Relaxed structures from a DFT study of these cases:
- interstitial Cl in Ta (Im-3m)
- a neutral Ta vacancy in Ta (Im-3m)
- Cl trapped at a vacancy in Ta (Im-3m)
- Cl migration by the interstitial mechanism in Ta (Im-3m)

They can include metastable forms, forms that only their symmetry keeps from distorting, and reference structures, such as a clean host or a free molecule. Many lattices were held, and may come from another functional. Learned potentials proposed many of the starting structures, and made any amorphous part.

A supercell (1 Cl and 108 Ta atoms), relaxed in r2SCAN:
109
Lattice="9.9226 -9.9226 0 9.9226 0 -9.9226 9.9226 0 9.9226" pbc="T T T"
Ta 13.228 -3.303 -9.916
Ta 17.612 -8.269 -8.267
Ta 14.842 -4.942 -8.268
Ta 11.606 -1.659 -8.267
Ta 16.438 -6.552 -6.55
Ta 9.923 -3.285 -6.614
Ta 13.228 -3.303 -6.619
Ta 9.924 -0.056 -6.557
Ta 13.331 -0.064 -6.55
Ta 18.163 -8.269 -4.955
Ta 21.528 -8.269 -4.955
Ta 11.562 -4.959 -4.958
Ta 14.842 -8.269 -4.941
Ta 14.863 -4.95 -4.949
Ta 18.186 -4.948 -4.947
Ta 8.263 -1.667 -4.947
Ta 11.583 -1.667 -4.947
Ta 14.906 -1.665 -4.949
Ta 13.228 -9.918 -3.301
Ta 16.541 -9.918 -3.311
Ta 23.151 -9.918 -3.311
Ta 9.923 -6.616 -3.284
Ta 13.228 -6.62 -3.301
Ta 16.541 -6.62 -3.311
Ta 19.846 -6.616 -3.328
Ta 23.151 -6.62 -3.311
Ta 6.622 -3.308 -3.306
Ta 9.923 -3.308 -3.306
Ta 13.224 -3.308 -3.306
Ta 16.544 -3.308 -3.306
Ta 9.923 0 -3.329
Ta 11.605 -8.269 -1.658
Ta 14.926 -8.269 -1.672
Ta 18.21 -8.269 -1.667
Ta 21.481 -8.269 -1.667
Ta 24.765 -8.269 -1.672
Ta 14.906 -4.95 -1.664
Ta 18.207 -4.959 -1.655
Ta 21.484 -4.959 -1.655
Ta 8.262 -4.948 -1.666
Ta 11.584 -4.948 -1.666
Ta 4.983 -1.665 -1.664
Ta 8.284 -1.656 -1.655
Ta 11.562 -1.656 -1.655
Ta 14.863 -1.665 -1.664
Ta 18.185 -1.667 -1.666
Ta 9.923 -6.557 -0.056
Ta 13.33 -6.552 -0.062
Ta 3.408 -0.064 -0.062
Ta 16.439 -0.064 -0.062
Ta 16.581 -6.598 -0.016
Ta 19.846 -6.607 -0.007
Ta 23.11 -6.598 -0.016
Ta 6.618 -3.313 0.006
Ta 9.923 -3.33 0.002
Ta 13.228 -3.313 0.006
Ta 16.541 -3.303 0.006
Ta 19.845 -3.285 0.002
Ta 6.658 -0.018 -0.016
Ta 9.923 -0.008 -0.007
Ta 13.188 -0.018 -0.016
Cl 9.923 -8.268 1.653
Ta 12.157 -8.269 1.656
Ta 15 -8.269 1.655
Ta 18.208 -8.269 1.655
Ta 21.484 -8.269 1.655
Ta 24.691 -8.269 1.655
Ta 8.241 -4.956 1.655
Ta 11.606 -4.956 1.655
Ta 14.926 -4.942 1.655
Ta 18.21 -4.947 1.655
Ta 21.481 -4.946 1.655
Ta 5.004 -1.673 1.655
Ta 8.287 -1.669 1.655
Ta 11.559 -1.669 1.655
Ta 14.842 -1.673 1.655
Ta 18.163 -1.659 1.655
Ta 16.581 -6.598 3.326
Ta 19.846 -6.607 3.317
Ta 23.11 -6.598 3.326
Ta 6.618 -3.313 3.304
Ta 9.923 -3.33 3.308
Ta 13.228 -3.313 3.304
Ta 16.541 -3.303 3.304
Ta 6.658 -0.018 3.326
Ta 9.923 -0.008 3.317
Ta 13.188 -0.018 3.326
Ta 9.923 -6.559 3.366
Ta 13.331 -6.552 3.373
Ta 16.438 -0.064 3.372
Ta 14.927 -8.269 4.982
Ta 18.21 -8.269 4.977
Ta 21.482 -8.269 4.978
Ta 14.906 -4.95 4.974
Ta 18.207 -4.959 4.965
Ta 11.583 -4.948 4.976
Ta 8.284 -1.656 4.965
Ta 11.562 -1.656 4.965
Ta 14.863 -1.665 4.974
Ta 16.541 -9.918 6.621
Ta 16.541 -6.62 6.621
Ta 9.923 -3.308 6.616
Ta 13.224 -3.308 6.616
Ta 9.923 0 6.638
Ta 18.163 -8.269 8.264
Ta 14.863 -4.95 8.259
Ta 11.584 -1.667 8.257
Ta 16.438 -6.552 9.86
Ta 9.923 -0.058 9.867

A supercell (1 Cl and 107 Ta atoms), relaxed in r2SCAN:
108
Lattice="9.9226 -9.9226 0 9.9226 0 -9.9226 9.9226 0 9.9226" pbc="T T T"
Ta 18.226 -8.253 -8.292
Ta 14.885 -4.963 -8.279
Ta 11.611 -1.677 -8.226
Ta 16.563 -9.918 -6.63
Ta 23.127 -9.918 -6.63
Ta 13.235 -6.619 -6.614
Ta 16.547 -6.614 -6.621
Ta 9.923 -3.309 -6.613
Ta 13.236 -3.315 -6.601
Ta 19.845 -9.91 -6.536
Ta 14.884 -8.279 -4.961
Ta 18.183 -8.257 -4.962
Ta 21.507 -8.257 -4.963
Ta 11.563 -4.963 -4.955
Ta 14.884 -4.961 -4.962
Ta 18.205 -4.963 -4.968
Ta 8.261 -1.66 -4.954
Ta 11.584 -1.66 -4.954
Ta 14.884 -1.64 -4.961
Ta 16.533 -9.921 -3.303
Ta 19.845 -9.917 -3.299
Ta 23.157 -9.921 -3.303
Ta 9.922 -6.627 -3.287
Ta 13.221 -6.614 -3.302
Ta 16.532 -6.619 -3.309
Ta 19.845 -6.626 -3.306
Ta 6.613 -3.3 -3.304
Ta 9.922 -3.297 -3.294
Ta 13.231 -3.3 -3.304
Ta 16.531 -3.316 -3.322
Ta 14.867 -8.259 -1.661
Ta 24.823 -8.259 -1.661
Ta 18.181 -4.984 -1.665
Ta 21.509 -4.984 -1.665
Ta 8.259 -4.948 -1.659
Ta 11.586 -4.948 -1.659
Ta 4.947 -1.659 -1.661
Ta 14.898 -1.659 -1.662
Ta 18.156 -1.678 -1.698
Ta 8.26 -1.644 -1.653
Ta 11.585 -1.644 -1.653
Ta 11.543 -8.252 -1.632
Ta 18.187 -8.275 -1.649
Ta 21.503 -8.275 -1.649
Ta 14.882 -4.963 -1.643
Ta 13.288 -9.909 0
Ta 16.521 -9.918 0
Ta 23.169 -9.918 0
Ta 26.402 -9.909 0
Ta 6.641 -6.627 0
Ta 13.204 -6.626 0
Ta 16.531 -6.625 0
Ta 19.845 -6.633 0
Ta 23.159 -6.625 0
Ta 9.923 -6.522 0
Ta 19.845 -3.448 0
Ta 6.609 -3.298 0
Ta 9.922 -3.278 0
Ta 13.236 -3.298 0
Ta 16.545 -3.307 0
Ta 23.144 -3.307 0
Cl 19.842 -0.9 0.002
Ta 9.922 -0.003 0
Ta 11.543 -8.252 1.631
Ta 18.187 -8.275 1.649
Ta 21.503 -8.275 1.649
Ta 14.882 -4.963 1.643
Ta 14.867 -8.259 1.661
Ta 24.823 -8.26 1.661
Ta 18.181 -4.984 1.665
Ta 21.509 -4.984 1.665
Ta 8.259 -4.948 1.659
Ta 11.586 -4.948 1.659
Ta 4.947 -1.659 1.662
Ta 14.898 -1.659 1.662
Ta 18.154 -1.679 1.699
Ta 8.26 -1.644 1.653
Ta 11.584 -1.644 1.653
Ta 16.533 -9.921 3.303
Ta 19.845 -9.917 3.299
Ta 23.157 -9.921 3.303
Ta 9.922 -6.627 3.286
Ta 13.221 -6.614 3.302
Ta 16.532 -6.619 3.309
Ta 19.845 -6.626 3.305
Ta 6.613 -3.3 3.304
Ta 9.922 -3.297 3.294
Ta 13.231 -3.3 3.304
Ta 16.53 -3.316 3.322
Ta 14.884 -8.279 4.961
Ta 18.183 -8.257 4.962
Ta 21.507 -8.257 4.962
Ta 11.563 -4.963 4.955
Ta 14.883 -4.961 4.962
Ta 18.204 -4.963 4.968
Ta 8.261 -1.66 4.954
Ta 11.583 -1.66 4.954
Ta 14.883 -1.64 4.961
Ta 19.845 -9.909 6.536
Ta 16.562 -9.918 6.63
Ta 23.127 -9.919 6.63
Ta 13.235 -6.619 6.614
Ta 16.546 -6.614 6.62
Ta 9.922 -3.309 6.613
Ta 13.236 -3.315 6.601
Ta 11.611 -1.676 8.226
Ta 18.225 -8.252 8.29
Ta 14.885 -4.963 8.28
